Relaxed structures: amorphous SiO2/HfO2 with an oxide layer of 50% Ba and 50% Na

Each slab has the added oxide between SiO2 below and HfO2 above. Learned potentials melted, quenched and relaxed it. DFT then relaxed only its middle, for up to 12 steps.

A slab (Ba4Hf24Na4O102Si24), relaxed in r2SCAN:
158
Lattice="10.5 0 0 0 10.5 0 0 0 29" pbc="T T F"
O 3.55 8.438 5.294
O 6.117 7.909 5.356
O 8.722 7.001 5.527
O 0.806 8.001 5.489
O 2.307 5.9 5.735
Si 2.321 7.546 5.916
O 5.354 0.035 5.953
O 6.654 5.325 5.996
Si 4.986 8.916 5.981
Si 7.18 6.887 6.086
O 6.625 2.439 6.358
Si 10.06 7.42 6.393
O 7.717 10.283 6.822
Si 6.469 0.862 6.878
O 0.992 3.598 6.929
Si 6.401 3.985 6.939
Si 1.484 5.181 6.984
O 0.138 6.085 7.153
O 9.618 8.591 7.444
O 4.889 4.062 7.509
O 2.421 7.739 7.531
O 7.299 7.582 7.572
O 4.834 8.659 7.587
Si 8.091 9.01 7.809
O 7.447 4.266 8.138
O 2.571 5.163 8.21
Si 1.266 2.675 8.264
O 0.709 1.144 8.377
Si 3.432 8.661 8.381
O 2.777 10.134 8.374
O 6.251 1.048 8.503
O 2.889 2.609 8.455
Si 3.678 4.028 8.575
Si 1.512 0.053 9.272
O 8.309 9.214 9.44
O 0.567 3.479 9.498
Si 7.228 4.337 9.72
O 0.496 9.371 9.688
O 3.493 8.188 9.87
Si 6.185 1.454 10.033
O 4.085 4.445 10.091
O 6.339 3.047 10.175
O 6.408 5.617 10.192
O 8.663 4.289 10.387
Si 9.612 9.007 10.437
O 2.094 0.718 10.65
O 4.819 0.958 10.717
Si 10.115 3.742 10.758
O 7.423 0.941 10.926
Si 5.048 5.354 11.091
O 1.746 7.087 11.189
O 9.709 7.552 11.212
Si 3.463 0.47 11.511
O 9.834 2.269 11.468
O 4.555 6.816 11.496
Si 3.232 7.785 11.531
O 0.216 4.946 11.667
O 9.468 10.113 11.664
Si 8.726 1.078 11.877
Si 0.421 6.574 11.924
O 3.563 9.418 11.944
O 5.384 4.652 12.475
O 3.387 1.284 12.884
Ba 5.76 2.442 13.19
O 3.008 7.494 13.235
O 8.36 1.304 13.391
Na 8.739 7.984 13.447
O 0.315 6.768 13.536
Ba 0.829 1.057 13.701
Na 5.207 6.317 14.002
Ba 4.106 9.886 14.683
Hf 2.024 7.172 14.883
O 7.183 7.077 14.981
O 1.378 9.151 14.992
O 5.651 1.315 15.417
O 1.929 5.171 15.513
O 8.917 8.925 15.548
Na 8.033 0.686 15.593
O 1.669 2.526 15.566
O 3.945 7.385 15.6
O 10.339 0.733 16.037
O 4.14 3.671 16.016
Si 2.537 3.796 16.117
Ba 9.705 5.307 16.098
Si 7.7 8 16.173
Hf 0.142 9.285 16.583
O 6.55 8.973 16.863
Hf 5.474 2.404 16.98
O 0.964 7.425 16.971
O 3.442 9.552 17.192
O 9.526 3.098 17.273
Hf 0.595 1.92 17.419
O 6.896 3.979 17.386
O 8.453 7.159 17.364
Hf 4.595 7.878 17.368
O 7.21 1.43 17.621
O 2.065 3.507 17.715
O 6.003 6.483 18.203
O 8.982 9.859 18.228
O 1.106 10.406 18.173
O 4.226 1.607 18.307
O 3.336 6.773 18.311
Si 6.268 4.959 18.538
O 10.254 5.658 18.765
Hf 6.974 10.075 18.767
Hf 8.309 2.714 18.862
Hf 1.481 6.789 19.003
O 4.991 4.121 19.052
O 5.088 9.355 19.089
Hf 3.245 10.27 19.052
O 10 1.669 19.274
Hf 8.775 6.828 19.339
Hf 3.217 3.289 19.441
O 10.316 8.1 19.639
O 7.531 4.874 19.66
Hf 10.237 10.141 19.731
O 2.278 1.491 19.908
O 2.199 4.962 19.936
O 7.501 8.437 19.912
O 2.256 8.624 19.887
O 7.377 1.246 19.962
Na 4.932 7.276 20.053
O 3.553 3.2 21.543
O 8.802 3.198 21.541
O 3.554 6.689 21.541
O 8.803 6.695 21.541
O 3.557 10.19 21.537
O 8.809 10.192 21.541
O 1.024 3.193 21.732
O 6.274 3.195 21.735
O 1.025 6.692 21.732
O 6.275 6.693 21.737
O 1.029 10.193 21.739
O 6.28 10.191 21.729
Hf 2.14 1.444 22.022
Hf 7.392 1.445 22.017
Hf 2.144 4.944 22.023
Hf 7.393 4.944 22.023
Hf 2.144 8.442 22.019
Hf 7.395 8.442 22.023
Hf 4.806 3.193 23.128
Hf 10.055 3.193 23.126
Hf 4.806 6.691 23.129
Hf 10.057 6.692 23.126
Hf 4.808 10.19 23.121
Hf 10.056 10.192 23.128
O 3.509 1.445 23.492
O 5.95 1.44 23.542
O 8.757 1.447 23.494
O 0.704 4.941 23.549
O 3.51 4.95 23.502
O 8.761 4.95 23.499
O 0.705 8.44 23.549
O 3.513 8.443 23.491
O 5.955 8.444 23.549
O 8.763 8.445 23.498
O 0.7 1.444 23.551
O 5.954 4.94 23.553

A slab (Ba4Hf24Na4O102Si24), relaxed in r2SCAN:
158
Lattice="10.5 0 0 0 10.5 0 0 0 29" pbc="T T F"
O 10.174 3.996 5.351
O 0.719 6.55 5.418
O 10.313 9.225 5.511
O 9.475 1.37 5.742
O 7.575 3.194 5.652
O 2.319 4.42 5.729
O 6.128 1.006 5.829
O 4.923 3.544 6.003
Si 0.816 5 5.983
Si 9.132 2.937 6.059
Si 0.765 8.012 6.122
O 2.261 8.677 6.182
Si 6.217 2.586 6.33
O 4.152 6.164 6.271
Si 10.264 0.127 6.396
O 5.412 8.695 6.405
Si 3.755 4.588 6.502
O 3.888 0.28 6.582
O 1.303 0.606 6.611
Si 5.433 10.312 6.723
Si 2.505 10.096 6.984
Si 4.936 7.294 7.148
O 0.504 5.069 7.581
O 6.242 6.45 7.595
O 9.269 3.171 7.663
O 0.287 7.834 7.666
O 9.679 10.195 7.858
O 6.409 2.52 7.955
O 8.171 8.088 8.016
O 3.454 4.271 8.066
O 6.099 10.469 8.206
Si 9.75 4.507 8.448
Si 9.619 8.668 8.416
Na 1.856 6.514 8.499
O 4.032 7.667 8.452
O 8.523 5.543 8.574
Si 7.463 6.754 8.588
O 2.544 9.824 8.576
Si 6.594 1.3 9.016
Si 3.253 8.657 9.529
Si 3.607 4.652 9.7
O 10.327 3.93 9.831
O 7.889 1.061 9.954
O 5.307 1.511 10.035
O 9.83 8.749 9.967
O 5.194 4.569 10.089
O 3.127 6.075 10.133
O 6.875 6.759 10.082
O 1.832 8.143 10.111
O 2.453 3.709 10.492
O 4.182 8.799 10.846
Si 0.965 4.307 10.939
O 0.717 5.939 10.905
Si 6.059 5.641 10.996
Si 1.557 7.219 11.418
Si 10.337 9.402 11.364
O 1.045 10.483 11.466
Si 8.032 0.821 11.62
Si 5.139 1.357 11.639
O 7.081 4.882 11.951
O 5.139 6.52 11.974
O 8.938 9.974 11.96
O 6.482 0.493 12.109
O 3.638 0.819 12.091
Si 4.261 7.859 12.245
O 0.323 8.07 12.178
O 8.795 2.024 12.306
Na 9.176 5.775 12.34
O 5.285 2.753 12.403
O 0.631 4.001 12.451
O 2.738 7.193 12.519
Si 2.099 0.422 12.713
Na 3.144 3.249 12.877
O 1.474 1.761 13.374
O 4.86 8.551 13.512
Hf 6.528 3.788 13.663
Hf 10.152 2.688 13.827
O 2.236 9.827 13.836
O 8.581 3.977 13.936
Na 6.737 7.538 14.321
O 9.07 6.829 14.398
O 4.641 4.096 14.64
Ba 10.162 9.135 14.8
Ba 4.627 0.08 15.007
O 9.36 1.284 15.022
O 6.624 2.311 15.128
O 6.816 5.276 15.19
Ba 2.565 5.757 15.157
O 0.166 4.031 15.436
Hf 8.879 5.294 15.472
O 7.06 9.403 15.609
O 1.231 7.57 16.044
Hf 5.562 3.998 16.442
Hf 8.092 1.798 16.485
O 4.607 2.432 17.249
O 7.568 3.667 17.153
Si 6.791 9.394 17.177
O 4.608 5.554 17.288
O 9.749 5.817 17.297
O 9.934 2.151 17.389
O 5.183 9.414 17.453
O 10.388 9.447 17.589
O 7.623 0.246 17.782
Hf 0.301 4.005 17.881
Hf 0.743 7.3 17.866
O 1.829 5.451 18.013
Hf 0.727 0.798 18.13
O 7.529 8.268 18.112
O 2.624 0.177 18.272
O 1.786 2.62 18.427
O 2.492 7.81 18.752
Hf 3.713 2.208 18.99
Hf 3.625 5.932 19.009
Ba 7.668 5.666 19.053
Hf 3.924 9.295 19.059
Hf 8.953 9.339 19.115
O 9.928 7.67 19.519
O 10.095 0.479 19.642
O 4.761 0.591 19.644
O 4.454 4.079 19.552
O 10.011 4.184 19.565
O 4.863 7.472 19.589
O 3.497 2.334 21.239
O 8.748 2.337 21.244
O 3.489 5.82 21.242
O 8.739 5.821 21.244
O 3.496 9.324 21.241
O 8.748 9.324 21.242
O 0.772 2.326 21.434
O 6.022 2.33 21.437
O 0.765 5.823 21.439
O 6.015 5.829 21.443
O 0.772 9.321 21.431
O 6.018 9.325 21.438
Hf 4.907 0.579 21.726
Hf 10.158 0.573 21.724
Hf 4.901 4.077 21.729
Hf 10.148 4.073 21.73
Hf 4.902 7.576 21.73
Hf 10.153 7.572 21.727
Hf 2.239 2.325 22.822
Hf 7.49 2.329 22.827
Hf 2.234 5.821 22.826
Hf 7.485 5.826 22.83
Hf 2.238 9.321 22.822
Hf 7.488 9.326 22.824
O 1.091 0.571 23.249
O 3.53 0.578 23.19
O 8.781 0.578 23.191
O 3.525 4.075 23.2
O 8.775 4.077 23.205
O 3.526 7.574 23.197
O 8.778 7.574 23.195
O 6.341 0.577 23.252
O 1.084 4.073 23.256
O 6.334 4.077 23.258
O 1.087 7.574 23.254
O 6.337 7.581 23.259

A slab (Ba4Hf24Na4O102Si24), relaxed in r2SCAN:
158
Lattice="10.5 0 0 0 10.5 0 0 0 29" pbc="T T F"
O 3.506 0.895 5.275
O 6.03 0.002 5.402
O 0.724 1.404 5.425
O 8.492 1.073 5.503
O 3.828 8.836 5.714
Si 4.524 10.298 5.938
Si 2.151 1.126 6.158
Si 7.138 0.727 6.348
Si 9.848 1.529 6.282
O 7.426 4.479 6.331
O 1.508 7.546 6.275
O 4.62 3.964 6.387
O 1.972 4.996 6.484
O 9.909 5.659 6.565
O 9.697 3.078 6.689
Si 2.565 8.672 6.758
O 6.497 2.115 6.918
Si 0.924 6.165 6.949
O 1.912 10.171 6.88
Si 6.124 3.7 6.99
Si 8.919 4.444 7.037
O 2.488 2.455 7.054
Si 3.104 3.962 7.054
O 7.571 10.186 7.531
O 4.598 0.019 7.576
O 9.974 0.565 7.595
O 3.237 8.404 8.232
Si 8.942 10.105 8.413
O 6.092 4.233 8.533
O 3.309 4.565 8.519
O 0.801 6.593 8.518
O 9.435 8.549 8.648
O 8.658 4.427 8.655
Si 4.135 9.627 8.861
Si 10.45 7.564 9.544
Si 7.305 4.568 9.576
Ba 0.555 2.704 9.697
O 5.472 9.188 9.653
O 9.264 0.218 9.898
O 3.145 10.447 9.871
Si 3.338 4.962 10.093
O 6.986 6.062 10.09
O 4.315 6.23 10.274
O 0.678 8.761 10.363
O 1.842 5.234 10.602
O 10.025 6.519 10.709
O 7.525 3.517 10.757
O 3.881 3.614 10.777
Si 10.436 10.097 10.944
O 1.101 0.681 11.069
Si 5.722 6.387 11.083
Si 5.681 9.318 11.291
O 10.302 3.982 11.547
Si 2.858 0.077 11.569
Si 0.485 5.426 11.59
O 7.077 10.015 11.635
O 5.704 2.05 11.833
O 5.854 7.792 11.8
O 4.407 9.998 11.918
O 3.063 1.619 12.149
Si 4.231 2.694 12.072
Si 7.162 2.706 12.121
O 5.743 5.276 12.202
O 9.599 9.793 12.294
O 8.33 1.623 12.388
O 2.109 9.613 12.711
Si 8.153 10.497 12.758
O 0.862 5.909 13.045
O 4.289 3.614 13.41
Na 0.263 8.026 13.449
O 6.987 3.58 13.501
Si 5.637 4.553 13.653
Ba 0.175 2.902 14.078
O 7.907 10.271 14.277
Si 2.297 9.815 14.377
O 3.795 10.337 14.74
O 1.403 0.609 14.855
O 5.539 5.531 14.859
O 1.812 8.459 15.108
Ba 2.813 5.822 15.175
Na 6.963 1.562 15.443
Na 7.708 5.426 15.727
Na 9.615 0.393 15.78
O 2.073 3.139 15.758
O 9.037 2.769 15.873
Hf 3.16 1.365 16.03
O 4.869 2.298 16.061
Ba 5.422 8.496 16.587
O 7.544 7.09 17.213
O 3.211 7.233 17.237
O 3.24 10.085 17.318
O 0.041 4.692 17.448
O 7.445 9.883 17.423
O 3.614 4.615 17.529
O 0.051 7.341 17.459
O 10.469 9.832 17.517
O 7.057 2.049 17.599
O 7.031 4.476 17.58
Hf 1.723 3.568 17.739
Hf 1.737 8.514 17.73
Hf 8.828 3.163 17.827
Hf 5.35 3.24 17.87
Hf 8.835 8.433 17.936
O 3.045 2.021 18.05
O 0.343 2.142 18.053
O 5.364 7.014 18.901
Hf 7.047 0.583 19.02
Hf 7.059 5.946 19.002
Hf 3.631 6.049 19.001
Hf 3.728 0.416 19.144
Hf 10.427 0.534 19.137
Hf 0.043 5.965 19.081
O 5.277 1.766 19.245
O 8.767 1.716 19.308
O 1.809 7.187 19.303
O 8.808 7.086 19.44
O 5.297 4.545 19.544
O 8.881 4.542 19.492
O 1.778 4.578 19.521
O 5.334 9.773 19.481
O 1.802 9.956 19.485
O 8.819 9.731 19.585
O 0.07 0.457 21.199
O 3.565 0.455 21.203
O 7.069 0.456 21.205
O 0.071 5.706 21.195
O 3.556 5.707 21.195
O 7.061 5.705 21.191
O 0.07 3.179 21.398
O 3.568 3.179 21.396
O 7.072 3.18 21.393
O 0.064 8.431 21.391
O 3.564 8.43 21.396
O 7.065 8.43 21.388
Hf 1.818 4.297 21.684
Hf 5.318 4.296 21.677
Hf 8.821 4.294 21.68
Hf 1.814 9.547 21.684
Hf 5.316 9.547 21.687
Hf 8.816 9.547 21.683
Hf 0.07 1.708 22.787
Hf 3.569 1.71 22.787
Hf 7.071 1.713 22.787
Hf 0.064 6.961 22.78
Hf 3.562 6.958 22.781
Hf 7.063 6.96 22.776
O 5.311 5.666 23.146
O 8.815 5.669 23.147
O 1.817 0.416 23.159
O 5.318 0.417 23.16
O 8.823 0.417 23.157
O 1.821 2.859 23.214
O 5.322 2.859 23.206
O 8.819 2.86 23.213
O 1.815 5.667 23.157
O 1.81 8.11 23.21
O 5.316 8.107 23.209
O 8.811 8.109 23.207

A slab (Ba4Hf24Na4O102Si24), relaxed in r2SCAN:
158
Lattice="10.5 0 0 0 10.5 0 0 0 29" pbc="T T F"
O 3.889 1.062 5.344
O 4.682 3.587 5.259
O 5.248 6.187 5.337
O 7.399 4.626 5.371
O 4.439 8.883 5.434
O 2.062 2.992 5.696
O 0.279 1.008 5.776
Si 5.783 4.693 5.755
O 9.86 3.636 5.947
Si 3.622 2.554 5.982
O 8.658 9.953 6.032
O 9.553 6.292 6.105
Si 5.192 7.603 6.132
Si 4.602 10.347 6.141
O 6.201 0.14 6.308
Si 0.587 2.57 6.268
Si 8.778 4.847 6.272
O 6.732 8.081 6.409
O 0.325 8.695 6.543
Si 10.162 10.208 6.573
Si 7.301 9.563 6.811
Si 10.303 7.266 7.197
O 5.727 4.439 7.347
O 4.367 7.405 7.502
O 3.867 2.398 7.602
O 4.069 10.345 7.686
O 8.222 4.952 7.818
O 1.017 6.368 7.813
O 0.714 2.523 7.884
O 10.142 0.188 8.127
O 9.318 7.638 8.441
O 7.586 9.566 8.414
Si 6.739 4.906 8.505
Si 4.22 1.172 8.628
Si 10.347 1.604 8.895
O 8.851 2.204 8.969
Si 4.479 6.776 8.975
O 5.937 6.11 9.181
Si 1.537 6.356 9.342
O 3.131 5.874 9.354
Si 8.625 8.745 9.383
O 5.579 1.288 9.456
O 3.024 1.158 9.747
O 6.881 3.816 9.697
O 1.513 7.909 9.761
O 4.566 7.993 10.069
Si 8.079 2.865 10.221
O 0.497 1.525 10.338
O 0.585 5.464 10.322
O 7.664 8.057 10.431
O 9.833 9.334 10.357
Si 0.762 8.728 10.922
Si 1.944 1.038 10.954
O 9.167 3.723 11.028
Si 5.902 1.153 11.087
O 7.516 1.632 11.14
O 1.669 9.982 11.34
O 5.822 10.037 11.406
Si 9.931 5.088 11.484
Si 5.145 8.532 11.507
O 8.7 6.124 11.762
O 5.11 2.135 12.029
Ba 3.295 4.051 12.002
Si 7.821 7.519 11.966
O 6.168 7.378 12.187
O 0.591 7.755 12.177
O 2.188 1.808 12.296
O 3.999 8.572 12.616
O 0.247 4.678 12.798
O 8.418 8.5 13.041
Ba 9.488 0.437 13.082
Na 2.845 10.489 13.638
O 4.686 5.26 13.668
Si 0.852 7.779 13.822
Hf 4.363 7.109 14.114
O 2.34 7.204 14.129
O 0.684 9.278 14.387
O 10.278 6.771 14.523
O 7.392 0.337 14.715
Hf 10.09 4.719 14.724
Si 5.95 10.191 14.705
O 9.595 2.645 14.813
O 5.866 8.613 14.758
O 4.708 0.622 14.862
Ba 5.975 3.112 14.852
O 8.223 5.06 15.542
Ba 8.419 8.106 15.719
O 1.093 4.614 15.897
O 4.24 6.967 16.074
Na 2.225 8.247 16.273
Hf 9.533 1.93 16.653
O 1.052 1.522 16.924
O 7.657 2.641 17.112
O 5.798 4.419 17.166
O 9.257 10.482 17.325
Hf 7.824 4.68 17.421
O 9.715 6.1 17.633
Hf 4.532 5.952 17.687
O 9.811 3.592 17.829
O 3.208 4.321 17.756
O 6.605 6.651 17.819
Hf 1.133 4.733 17.858
O 2.368 6.675 18.05
O 2.655 9.623 18.165
Hf 2.096 1.04 18.448
Na 6.409 1.556 18.757
O 4.013 1.692 19.136
O 1.616 3.042 19.156
O 4.612 7.832 19.249
Hf 9.508 9.928 19.192
O 8.247 8.306 19.278
Hf 9.729 6.735 19.447
Hf 2.561 8.105 19.351
O 0.466 8.32 19.354
Hf 3.489 3.543 19.56
Hf 6.52 7.356 19.625
O 0.73 0.476 19.803
O 8.091 0.533 19.926
Na 9.931 2.653 19.865
O 4.538 5.296 19.867
O 0.793 5.545 19.882
O 7.912 5.719 19.873
O 2.699 4.083 21.511
O 6.197 4.083 21.51
O 9.693 4.085 21.513
O 2.708 9.333 21.507
O 6.209 9.333 21.511
O 9.704 9.335 21.507
O 2.701 1.362 21.7
O 6.202 1.361 21.707
O 9.701 1.365 21.704
O 2.702 6.612 21.704
O 6.204 6.612 21.707
O 9.703 6.612 21.706
Hf 0.951 0.25 21.986
Hf 4.451 0.248 21.99
Hf 7.952 0.248 21.994
Hf 0.951 5.499 21.993
Hf 4.452 5.499 21.991
Hf 7.951 5.497 21.995
Hf 2.699 2.834 23.094
Hf 6.198 2.836 23.096
Hf 9.698 2.835 23.097
Hf 2.705 8.086 23.092
Hf 6.206 8.085 23.097
Hf 9.705 8.086 23.094
O 0.951 1.687 23.517
O 4.446 1.69 23.516
O 7.95 1.688 23.521
O 0.944 4.13 23.467
O 4.447 4.133 23.468
O 7.942 4.13 23.471
O 0.955 6.939 23.521
O 4.454 6.942 23.516
O 7.956 6.938 23.522
O 0.954 9.381 23.459
O 4.456 9.384 23.468
O 7.957 9.382 23.47

A slab (Ba4Hf24Na4O102Si24), relaxed in r2SCAN:
158
Lattice="10.5 0 0 0 10.5 0 0 0 29" pbc="T T F"
O 6.951 3.549 5.242
O 6.337 0.711 5.312
O 4.456 2.57 5.613
O 8.089 6.135 5.568
O 9.718 8.455 5.625
Si 6.037 2.273 5.753
O 7.079 8.586 5.794
O 1.895 8.942 5.776
O 0.237 0.528 5.919
O 2.039 2.406 6.249
Si 7.242 4.876 6.214
Si 8.378 7.651 6.16
Si 0.393 9.435 6.218
Si 6.135 9.835 6.233
O 3.613 6.975 6.304
O 4.548 9.423 6.284
O 5.799 5.492 6.608
Si 3.227 8.515 6.631
O 9.952 2.892 6.74
Si 0.662 1.818 6.825
Si 3.451 2.865 6.868
O 3.433 4.455 7.15
Si 4.321 5.8 7.174
O 6.229 2.314 7.351
O 8.01 4.345 7.559
O 8.595 7.397 7.747
O 6.647 10.227 7.731
O 0.296 9.447 7.831
Si 8.977 3.139 8.023
O 2.76 8.645 8.205
O 3.767 2.085 8.286
Si 6.831 1.205 8.352
O 0.946 1.65 8.436
O 8.358 1.677 8.454
O 4.397 6.359 8.671
Si 1.286 8.733 8.893
O 0.512 7.299 9.069
Si 9.365 7.591 9.202
O 9.82 3.47 9.368
Si 4.327 1.38 9.638
O 5.976 1.385 9.696
Si 0.356 2.282 9.826
O 3.944 10.331 9.811
O 9.196 9.084 9.892
Si 4.191 6.217 10.267
O 8.819 6.54 10.313
O 1.22 9.556 10.273
O 10.048 1.101 10.593
O 3.132 4.994 10.595
O 1.382 3.012 10.832
O 3.63 7.675 10.758
O 3.817 2.312 10.858
O 5.582 5.751 10.941
Si 10.213 9.972 10.871
Si 4.176 9.243 11.056
O 5.779 9.073 11.211
Na 7.873 1.795 11.344
Si 2.844 3.547 11.279
O 6.254 3.181 11.82
Si 8.557 6.615 11.915
Si 6.204 4.721 12.059
O 7.778 7.944 12.349
O 3.504 9.86 12.34
O 7.687 5.316 12.413
O 10.15 9.679 12.395
Si 6.726 9.17 12.546
O 7.33 0.135 12.688
O 3.059 3.666 12.899
O 9.801 6.463 12.952
Ba 1.643 8.271 13.129
Ba 4.965 1.313 13.383
O 5.306 4.982 13.427
Si 3.712 4.85 13.892
O 2.865 6.163 13.886
O 5.891 8.898 13.932
Na 9.157 10.163 14.314
Hf 8.893 6.198 14.783
O 6.536 2.643 15.133
O 6.82 6.442 15.072
O 1.667 9.559 15.301
O 4.062 4.371 15.413
O 8.638 8.112 15.439
Hf 6.195 4.619 15.614
Hf 6.618 8.451 15.742
O 10.432 6.487 15.926
O 8.335 4.542 15.978
O 6.917 0.062 16.131
Si 6.349 1.616 16.401
Na 0.104 3.543 16.504
Ba 2.831 6.782 16.517
O 4.825 1.635 16.818
O 5.295 7.924 17.049
O 9.774 9.874 17.141
Hf 1.391 10.079 17.082
Na 3.072 3.224 17.153
Hf 9.616 7.711 17.344
O 6.107 4.924 17.547
O 1.273 1.53 17.597
O 7.464 2.053 17.564
O 1.53 4.896 17.634
O 7.698 8.451 17.852
O 0.965 8.189 18.008
O 3.153 9.466 18.009
Hf 8.042 0.053 18.151
Hf 8.032 4.194 18.263
O 9.272 5.921 18.456
O 9.744 3.31 18.721
Hf 5.862 8.236 19.006
O 3.975 3.812 19.107
Ba 4.203 1.33 19.34
Hf 0.586 4.998 19.274
O 4.086 7.17 19.345
O 6.456 10.145 19.449
O 9.199 0.648 19.512
Hf 0.388 1.638 19.461
Hf 5.201 5.127 19.539
Hf 2.374 8.436 19.524
O 6.854 3.812 19.814
O 6.703 6.748 19.903
O 1.629 10.397 19.948
O 1.446 3.282 20.02
O 1.497 6.687 19.995
O 0.201 1.587 21.599
O 5.449 1.587 21.606
O 0.201 5.088 21.601
O 5.45 5.087 21.607
O 0.201 8.586 21.601
O 5.451 8.586 21.606
O 2.728 1.582 21.801
O 7.976 1.582 21.802
O 2.728 5.082 21.8
O 7.977 5.083 21.801
O 2.729 8.582 21.798
O 7.978 8.581 21.802
Hf 1.615 3.332 22.084
Hf 6.864 3.332 22.09
Hf 1.615 6.832 22.084
Hf 6.864 6.832 22.09
Hf 1.616 10.332 22.085
Hf 6.865 10.331 22.091
Hf 4.201 1.58 23.191
Hf 9.453 1.581 23.185
Hf 4.2 5.081 23.19
Hf 9.452 5.082 23.186
Hf 4.2 8.58 23.189
Hf 9.453 8.58 23.188
O 0.247 3.333 23.556
O 3.055 3.333 23.612
O 5.496 3.334 23.564
O 8.307 3.332 23.612
O 0.248 6.834 23.558
O 3.055 6.831 23.611
O 5.496 6.835 23.564
O 8.307 6.831 23.615
O 0.247 10.336 23.558
O 3.056 10.331 23.613
O 5.496 10.334 23.563
O 8.308 10.331 23.613

A slab (Ba4Hf24Na4O102Si24), relaxed in r2SCAN:
158
Lattice="10.5 0 0 0 10.5 0 0 0 29" pbc="T T F"
O 7.549 8.555 5.329
O 9.002 6.321 5.51
O 10.416 8.448 5.466
O 5.518 10.246 5.673
O 6.22 2.295 5.86
Si 8.935 7.883 5.87
O 3.552 1.296 5.97
O 8.865 1.651 6.053
O 2.024 6.709 6.123
O 2.268 9.375 6.082
O 0.997 1.225 6.199
O 8.237 4.099 6.32
O 0.493 4.634 6.269
Si 5.123 1.172 6.351
Si 1.264 8.144 6.369
Si 6.49 9.203 6.408
Si 9.44 5.14 6.538
Si 2.34 0.419 6.604
Si 7.66 2.62 6.572
Si 10.136 1.412 7.024
Si 1.809 5.321 6.989
O 3.163 4.462 7.291
O 5.609 8.139 7.263
O 8.773 8.165 7.478
O 7.305 10.165 7.456
O 9.89 0.076 7.902
O 0.75 8.021 7.918
O 5.156 1.197 7.988
O 9.471 5.821 8.016
O 10.246 2.674 8.052
O 2.434 0.303 8.214
O 7.465 2.416 8.177
Si 8.641 9.618 8.18
O 1.423 5.681 8.542
O 5.323 3.706 8.689
Si 4.047 4.688 8.683
O 4.529 6.225 8.695
Si 0.167 6.698 8.715
Si 5.025 7.752 8.739
Si 6.013 2.256 8.885
O 3.753 8.69 9.156
Si 2.945 10.131 9.571
Si 10.405 2.824 9.671
O 8.673 9.34 9.781
O 6.154 7.867 9.86
O 1.421 2.402 9.993
O 3.361 4.038 10.034
O 10.064 7.1 10.135
O 3.551 1.005 10.348
O 9.499 1.618 10.278
O 6.374 1.673 10.347
O 1.664 9.623 10.428
O 9.988 4.148 10.513
Si 2.866 2.534 10.679
Si 9.193 8.247 10.876
Si 6.253 8.145 11.463
O 5.975 9.775 11.635
Si 6.638 0.738 11.66
O 7.867 7.883 11.729
Si 9.575 1.391 11.862
O 10.235 8.708 12.028
Si 1.114 9.598 11.962
O 8.199 0.534 12.144
O 2.966 2.818 12.229
Na 6.321 3.916 12.215
Si 9.659 4.362 12.193
O 0.385 0.559 12.342
O 8.206 4.931 12.511
O 5.386 7.268 12.454
O 9.617 2.749 12.703
O 6.014 1.695 12.779
O 0.366 5.135 12.913
Ba 2.865 5.213 12.965
O 2.241 9.293 12.995
Na 2.373 1.06 13.439
Na 7.485 6.722 13.615
Si 5.676 1.821 14.367
O 5.183 3.39 14.525
O 4.302 1.029 14.701
Ba 4.289 8.823 14.691
Ba 8.907 10.053 14.801
Na 0.499 6.215 15.057
O 7.077 8.351 15.148
O 6.872 1.238 15.261
O 1.878 1.478 15.553
O 2.467 4.357 15.688
O 2.096 7.88 15.677
Hf 3.482 2.644 15.816
Ba 7.089 4.556 16.33
O 8.547 6.676 16.836
O 5.203 2.62 17.1
O 5.596 6.603 17.09
Hf 7.061 8.074 17.109
O 0.13 9.842 17.103
O 8.054 2.531 17.231
O 5.48 9.751 17.214
O 8.051 9.966 17.174
O 0.18 2.917 17.285
Hf 1.227 1.071 17.381
O 0.681 6.283 17.378
Hf 6.788 1.044 17.527
Hf 1.58 8.277 17.469
Hf 1.513 4.457 17.618
O 2.718 2.51 17.818
O 2.628 10.182 17.898
O 3.23 7.816 18.53
O 3.242 4.838 18.567
O 8.425 4.687 18.747
Hf 9.474 6.39 18.686
Hf 9.274 2.871 18.815
Hf 4.62 6.351 18.795
Hf 4.34 9.636 18.814
Hf 9.333 9.829 18.847
Hf 4.388 3.045 18.889
O 8.284 8.081 18.921
O 8.124 1.017 19.174
O 0.259 1.068 19.239
O 5.309 1.088 19.207
O 0.325 8.164 19.239
O 0.41 4.526 19.325
O 5.64 4.56 19.294
O 5.634 8.096 19.336
O 4.398 2.839 20.95
O 9.65 2.842 20.94
O 4.399 6.336 20.949
O 9.65 6.335 20.939
O 4.403 9.835 20.947
O 9.653 9.834 20.939
O 1.677 2.83 21.141
O 6.924 2.835 21.144
O 1.678 6.33 21.143
O 6.926 6.333 21.145
O 1.68 9.831 21.138
O 6.927 9.833 21.14
Hf 0.568 1.08 21.423
Hf 5.815 1.083 21.433
Hf 0.564 4.581 21.426
Hf 5.812 4.584 21.434
Hf 0.567 8.079 21.424
Hf 5.816 8.084 21.433
Hf 3.148 2.829 22.534
Hf 8.402 2.834 22.527
Hf 3.15 6.329 22.534
Hf 8.403 6.332 22.528
Hf 3.15 9.83 22.531
Hf 8.404 9.832 22.525
O 4.446 1.083 22.905
O 9.697 1.086 22.893
O 4.443 4.584 22.908
O 9.696 4.586 22.9
O 4.445 8.082 22.904
O 9.698 8.082 22.895
O 2.003 1.078 22.955
O 7.258 1.083 22.954
O 2.002 4.578 22.956
O 7.256 4.583 22.958
O 2.003 8.082 22.955
O 7.257 8.085 22.956
